Relaxed structures: P63/mmc Pt2Si3(0001) on P63/mmc Ta2GaC(0001)

4 cells of Pt2Si3(0001) on 7 of Ta2GaC(0001), with [1-210] along [5-4-10]; the film is strained by +5.0% and +5.0% in the plane and −3.1% along its normal. The learned potential PET-MAD placed the film on the substrate, for up to three pairs of terminations. DFT then relaxed up to 6 Å on each side of the interface, with the rest of the substrate held and the rest of the film rigid, and the same atoms of each slab alone.

The interface (14 C, 14 Ga, 16 Pt, 24 Si and 28 Ta atoms), relaxed in r2SCAN+rVV10:
96
Lattice="-1.5483 8.0451 0 -6.1932 -5.3634 0 0 0 35.84" pbc="T T F"
Ga -6.191 -3.576 6.608
Ga -4.643 -0.894 6.608
Ga -1.546 -0.894 6.608
Ga -6.191 1.788 6.608
Ga -3.094 1.788 6.608
Ga -4.643 4.469 6.608
Ga -1.546 4.469 6.608
Ta -6.192 -1.783 8.733
Ta -3.095 -1.783 8.733
Ta -4.643 0.899 8.733
Ta -1.547 0.899 8.733
Ta -6.192 3.58 8.733
Ta -3.095 3.58 8.733
Ta -1.547 6.262 8.733
C -6.191 -5.36 9.969
C -4.643 -2.678 9.969
C -6.191 0.003 9.969
C -3.095 0.003 9.969
C -4.643 2.685 9.969
C -1.546 2.685 9.969
C -3.095 5.367 9.969
Ta -6.193 -3.571 11.226
Ta -4.645 -0.89 11.226
Ta -1.548 -0.89 11.226
Ta -6.193 1.792 11.226
Ta -3.097 1.792 11.226
Ta -4.645 4.474 11.226
Ta -1.548 4.474 11.226
Ga -6.193 -1.788 13.38
Ga -3.097 -1.788 13.38
Ga -4.645 0.894 13.38
Ga -1.548 0.894 13.38
Ga -6.193 3.576 13.38
Ga -3.097 3.576 13.38
Ga -1.548 6.257 13.38
Ta -6.203 -3.577 15.525
Ta -6.175 1.781 15.518
Ta -4.65 4.485 15.539
Ta -1.547 4.459 15.518
Ta -4.611 -0.894 15.565
Ta -1.558 -0.901 15.552
Ta -3.082 1.77 15.55
C -6.193 -5.353 16.753
C -4.63 -2.646 16.785
C -6.168 0.016 16.767
C -3.078 0.001 16.799
C -4.624 2.666 16.754
C -1.55 2.66 16.772
C -3.108 5.379 16.776
Ta -6.171 3.59 17.9
Ta -1.529 6.265 17.934
Ta -6.218 -1.787 17.95
Ta -4.619 0.919 18.036
Ta -3.092 3.611 17.965
Ta -3.081 -1.751 18.14
Ta -1.55 0.874 18.05
Si -6.205 1.86 20.015
Si -5.484 -3.141 20.109
Si -1.787 4.63 20.067
Pt -4.789 4.034 20.232
Pt -5.421 -0.631 20.278
Si -3.086 -0.017 20.3
Pt -2.55 2.291 20.267
Pt -2.466 7.015 20.379
Si -6.102 -4.629 21.849
Si -2.784 -2.208 21.805
Si -6.821 -0.954 22.259
Si -3.72 1.756 22.281
Pt -4.379 -0.555 22.933
Pt -1.441 2.243 23.049
Pt -5.372 3.392 22.957
Pt -2.215 6.102 23.041
Si -5.242 -2.758 23.774
Si -2.141 -0.074 23.805
Si -6.087 1.217 23.783
Si -3.092 3.973 23.807
Si -4.544 -0.524 25.439
Si -1.448 2.158 25.439
Si -5.318 3.498 25.439
Si -2.222 6.18 25.439
Pt -5.367 -2.769 26.148
Pt -2.271 -0.087 26.148
Pt -6.141 1.254 26.148
Pt -3.045 3.936 26.148
Si -6.084 -0.799 27.708
Si -2.987 1.882 27.708
Si -6.858 3.223 27.708
Si -3.761 5.905 27.708
Pt -4.437 -2.558 28.769
Pt -1.34 0.124 28.769
Pt -5.211 1.464 28.769
Pt -2.114 4.146 28.769
Si -3.692 -0.328 29.262
Si -0.595 2.354 29.262
Si -4.466 3.695 29.262
Si -1.369 6.376 29.262

The strained slab of P63/mmc Pt2Si3(0001) alone (16 Pt and 24 Si atoms), relaxed in r2SCAN+rVV10:
40
Lattice="-1.5483 8.0451 0 -6.1932 -5.3634 0 0 0 22.4" pbc="T T F"
Si -4.864 -1.726 6.501
Si -1.768 0.956 6.501
Si -5.638 2.297 6.501
Si -2.542 4.978 6.501
Pt -4.088 0.54 7.042
Pt -0.991 3.222 7.043
Pt -4.862 4.563 7.042
Pt -1.765 7.245 7.043
Si -5.682 -4.007 8.039
Si -2.586 -1.325 8.038
Si -6.456 0.016 8.039
Si -3.36 2.698 8.038
Pt -4.417 -0.389 9.648
Pt -1.321 2.292 9.648
Pt -5.192 3.633 9.648
Pt -2.095 6.315 9.648
Si -5.181 -2.601 10.387
Si -2.085 0.081 10.387
Si -5.956 1.422 10.387
Si -2.859 4.103 10.387
Si -4.41 -0.389 12.033
Si -1.313 2.292 12.033
Si -5.184 3.633 12.033
Si -2.087 6.315 12.033
Pt -5.233 -2.634 12.741
Pt -2.136 0.048 12.741
Pt -6.007 1.389 12.741
Pt -2.91 4.07 12.741
Si -5.949 -0.665 14.301
Si -2.852 2.017 14.301
Si -6.723 3.358 14.301
Si -3.627 6.04 14.301
Pt -4.302 -2.423 15.363
Pt -1.206 0.258 15.363
Pt -5.076 1.599 15.363
Pt -1.98 4.281 15.363
Si -6.654 -2.875 15.855
Si -3.557 -0.193 15.855
Si -7.428 1.148 15.855
Si -4.331 3.829 15.855

The interface (14 C, 14 Ga, 16 Pt, 24 Si and 28 Ta atoms), relaxed in r2SCAN+rVV10:
96
Lattice="-1.5483 8.0451 0 -6.1932 -5.3634 0 0 0 35.84" pbc="T T F"
Ga -6.191 -3.576 6.605
Ga -4.643 -0.894 6.605
Ga -1.546 -0.894 6.605
Ga -6.191 1.788 6.605
Ga -3.094 1.788 6.605
Ga -4.643 4.469 6.605
Ga -1.546 4.469 6.605
Ta -6.192 -1.783 8.73
Ta -3.095 -1.783 8.73
Ta -4.643 0.899 8.73
Ta -1.547 0.899 8.73
Ta -6.192 3.58 8.73
Ta -3.095 3.58 8.73
Ta -1.547 6.262 8.73
C -6.191 -5.36 9.966
C -4.643 -2.678 9.966
C -6.191 0.003 9.966
C -3.095 0.003 9.966
C -4.643 2.685 9.966
C -1.546 2.685 9.966
C -3.095 5.367 9.966
Ta -6.193 -3.571 11.224
Ta -4.645 -0.89 11.224
Ta -1.548 -0.89 11.224
Ta -6.193 1.792 11.224
Ta -3.097 1.792 11.224
Ta -4.645 4.474 11.224
Ta -1.548 4.474 11.224
Ga -6.193 -1.788 13.377
Ga -3.097 -1.788 13.377
Ga -4.645 0.894 13.377
Ga -1.548 0.894 13.377
Ga -6.193 3.576 13.377
Ga -3.097 3.576 13.377
Ga -1.548 6.257 13.377
Ta -6.198 -3.582 15.503
Ta -1.548 -0.893 15.522
Ta -4.643 4.468 15.523
Ta -1.56 4.468 15.522
Ta -4.659 -0.878 15.557
Ta -6.171 1.776 15.553
Ta -3.114 1.762 15.561
C -4.671 -2.65 16.734
C -3.103 5.369 16.744
C -6.193 0.013 16.813
C -3.109 0.005 16.811
C -7.704 2.684 16.75
C -4.631 2.68 16.797
C -1.565 2.657 16.752
Ta -6.185 3.633 17.938
Ta -6.229 -1.805 17.963
Ta -3.108 -1.779 17.97
Ta -1.492 0.883 17.974
Ta -3.1 3.617 17.981
Ta -1.574 6.248 17.987
Ta -4.647 0.925 18.103
Si -6.194 -3.592 20.196
Pt -4.979 -1.411 20.241
Pt -2.455 1.725 20.213
Pt -6.537 2.342 20.191
Pt -3.12 5.379 20.246
Si -4.303 3.22 20.347
Si -2.744 -0.6 20.364
Si -6.891 -0.036 20.354
Si -5.676 1.785 22.347
Si -4.573 -2.264 22.413
Si -1.813 0.823 22.358
Si -2.405 4.625 22.392
Pt -5.669 -4.373 22.631
Pt -2.315 -1.483 22.71
Pt -6.24 -0.503 22.688
Pt -3.465 2.521 22.671
Si -6.513 -3.235 24.524
Si -7.311 0.762 24.46
Si -3.423 -0.522 24.55
Si -4.221 3.48 24.629
Pt -5.739 -1.006 25.422
Pt -2.643 1.676 25.422
Pt -6.514 3.016 25.422
Pt -3.417 5.698 25.422
Si -4.19 -2.795 26.113
Si -1.094 -0.113 26.113
Si -4.964 1.228 26.113
Si -1.868 3.91 26.113
Si -5.742 -1.017 27.808
Si -2.646 1.665 27.808
Si -6.516 3.006 27.808
Si -3.42 5.688 27.808
Pt -4.194 -2.804 28.605
Pt -1.097 -0.122 28.605
Pt -4.968 1.218 28.605
Pt -1.871 3.9 28.605
Si -6.517 -3.25 29.289
Si -3.42 -0.569 29.289
Si -7.291 0.772 29.289
Si -4.194 3.454 29.289

The strained slab of P63/mmc Pt2Si3(0001) alone (16 Pt and 24 Si atoms), relaxed in r2SCAN+rVV10:
40
Lattice="-1.5483 8.0451 0 -6.1932 -5.3634 0 0 0 23.04" pbc="T T F"
Pt -3.345 -2.22 6.748
Pt -0.249 0.462 6.748
Pt -4.119 1.804 6.748
Pt -1.022 4.485 6.748
Si -4.881 -0.415 7.246
Si -1.785 2.267 7.246
Si -5.656 3.607 7.246
Si -2.56 6.289 7.246
Si -3.241 -2.268 9.053
Si -0.145 0.414 9.053
Si -4.015 1.755 9.053
Si -0.919 4.437 9.053
Pt -4.766 -0.473 9.707
Pt -1.669 2.209 9.707
Pt -5.54 3.549 9.707
Pt -2.444 6.231 9.707
Si -5.74 -2.586 10.902
Si -2.643 0.096 10.902
Si -6.514 1.437 10.902
Si -3.417 4.118 10.902
Pt -5.539 -0.434 12.363
Pt -2.442 2.248 12.363
Pt -6.313 3.589 12.363
Pt -3.216 6.27 12.363
Si -3.99 -2.223 13.055
Si -0.893 0.459 13.055
Si -4.764 1.8 13.055
Si -1.667 4.482 13.055
Si -5.542 -0.445 14.749
Si -2.445 2.237 14.749
Si -6.316 3.578 14.749
Si -3.219 6.26 14.749
Pt -3.993 -2.232 15.547
Pt -0.896 0.45 15.547
Pt -4.767 1.791 15.547
Pt -1.671 4.472 15.547
Si -6.316 -2.678 16.23
Si -3.219 0.004 16.23
Si -7.09 1.344 16.23
Si -3.994 4.026 16.23

The interface (14 C, 14 Ga, 16 Pt, 24 Si and 28 Ta atoms), relaxed in r2SCAN+rVV10:
96
Lattice="-1.5483 8.0451 0 -6.1932 -5.3634 0 0 0 36" pbc="T T F"
Ga -6.191 -3.576 6.527
Ga -4.643 -0.894 6.527
Ga -1.546 -0.894 6.527
Ga -6.191 1.788 6.527
Ga -3.094 1.788 6.527
Ga -4.643 4.469 6.527
Ga -1.546 4.469 6.527
Ta -6.192 -1.783 8.652
Ta -3.095 -1.783 8.652
Ta -4.643 0.899 8.652
Ta -1.547 0.899 8.652
Ta -6.192 3.58 8.652
Ta -3.095 3.58 8.652
Ta -1.547 6.262 8.652
C -6.191 -5.36 9.888
C -4.643 -2.678 9.888
C -6.191 0.003 9.888
C -3.095 0.003 9.888
C -4.643 2.685 9.888
C -1.546 2.685 9.888
C -3.095 5.367 9.888
Ta -6.193 -3.571 11.145
Ta -4.645 -0.89 11.145
Ta -1.548 -0.89 11.145
Ta -6.193 1.792 11.145
Ta -3.097 1.792 11.145
Ta -4.645 4.474 11.145
Ta -1.548 4.474 11.145
Ga -6.193 -1.788 13.299
Ga -3.097 -1.788 13.299
Ga -4.645 0.894 13.299
Ga -1.548 0.894 13.299
Ga -6.193 3.576 13.299
Ga -3.097 3.576 13.299
Ga -1.548 6.257 13.299
Ta -3.094 1.787 15.431
Ta -4.652 4.471 15.447
Ta -6.188 -3.587 15.457
Ta -4.652 -0.9 15.451
Ta -1.53 -0.923 15.459
Ta -6.224 1.773 15.471
Ta -1.533 4.491 15.469
C -4.645 -2.682 16.677
C -6.202 -0.01 16.746
C -3.056 -0.017 16.653
C -4.677 2.644 16.65
C -7.728 2.676 16.739
C -1.562 2.731 16.667
C -3.102 5.38 16.721
Ta -1.524 0.944 17.84
Ta -3.154 3.591 17.84
Ta -3.135 -1.732 17.928
Ta -4.617 0.859 17.851
Ta -6.136 3.593 17.943
Ta -6.198 -1.852 17.962
Ta -1.56 6.253 18.033
Si -4.654 -2.74 20.003
Si -1.583 -0.324 19.98
Si -5.723 1.396 20
Si -2.087 4.13 20.002
Pt -3.97 -0.502 20.664
Pt -0.753 2.153 20.701
Pt -4.649 3.542 20.655
Pt -1.6 6.22 21.071
Si -3.107 1.749 21.547
Si -3.972 5.786 21.639
Si -6.202 -0.965 21.666
Si -6.953 3.127 21.676
Si -3.882 -0.386 23.185
Si -0.753 2.222 23.229
Si -4.602 3.588 23.179
Si -1.566 6.272 23.464
Pt -3.042 1.831 23.936
Pt -6.109 -0.909 24.007
Pt -6.848 3.185 24.015
Pt -3.911 5.865 23.985
Si -5.242 -2.797 25.509
Si -2.146 -0.115 25.509
Si -6.017 1.226 25.509
Si -2.92 3.908 25.509
Pt -6.126 -5.04 26.648
Pt -3.03 -2.359 26.648
Pt -6.9 -1.018 26.648
Pt -3.804 1.664 26.648
Si -4.549 -0.566 27.254
Si -1.453 2.115 27.254
Si -5.323 3.456 27.254
Si -2.227 6.138 27.254
Si -6.037 -5.035 29.127
Si -2.94 -2.353 29.127
Si -6.811 -1.013 29.127
Si -3.714 1.669 29.127
Pt -4.487 -0.564 29.554
Pt -1.39 2.118 29.554
Pt -5.261 3.459 29.554
Pt -2.164 6.14 29.554

The strained slab of P63/mmc Pt2Si3(0001) alone (16 Pt and 24 Si atoms), relaxed in r2SCAN+rVV10:
40
Lattice="-1.5483 8.0451 0 -6.1932 -5.3634 0 0 0 22.4" pbc="T T F"
Si -4.77 -2.74 6.444
Si -1.673 -0.059 6.444
Si -5.544 1.282 6.444
Si -2.447 3.964 6.444
Pt -3.997 -0.49 7.164
Pt -0.9 2.192 7.164
Pt -4.771 3.533 7.164
Pt -1.674 6.215 7.164
Si -6.307 -0.937 7.956
Si -3.211 1.745 7.956
Si -7.082 3.085 7.956
Si -3.985 5.767 7.956
Si -3.93 -0.511 9.625
Si -0.833 2.171 9.625
Si -4.704 3.512 9.625
Si -1.607 6.193 9.625
Pt -6.217 -0.952 10.328
Pt -3.12 1.73 10.328
Pt -6.991 3.071 10.328
Pt -3.894 5.752 10.328
Si -5.305 -2.848 11.851
Si -2.208 -0.166 11.851
Si -6.079 1.175 11.851
Si -2.982 3.857 11.851
Pt -6.189 -5.091 12.989
Pt -3.092 -2.41 12.989
Pt -6.963 -1.069 12.989
Pt -3.866 1.613 12.989
Si -4.612 -0.617 13.595
Si -1.515 2.065 13.595
Si -5.386 3.405 13.595
Si -2.289 6.087 13.595
Si -6.099 -5.086 15.468
Si -3.002 -2.404 15.468
Si -6.873 -1.063 15.468
Si -3.777 1.618 15.468
Pt -4.549 -0.615 15.895
Pt -1.453 2.067 15.895
Pt -5.323 3.408 15.895
Pt -2.227 6.089 15.895
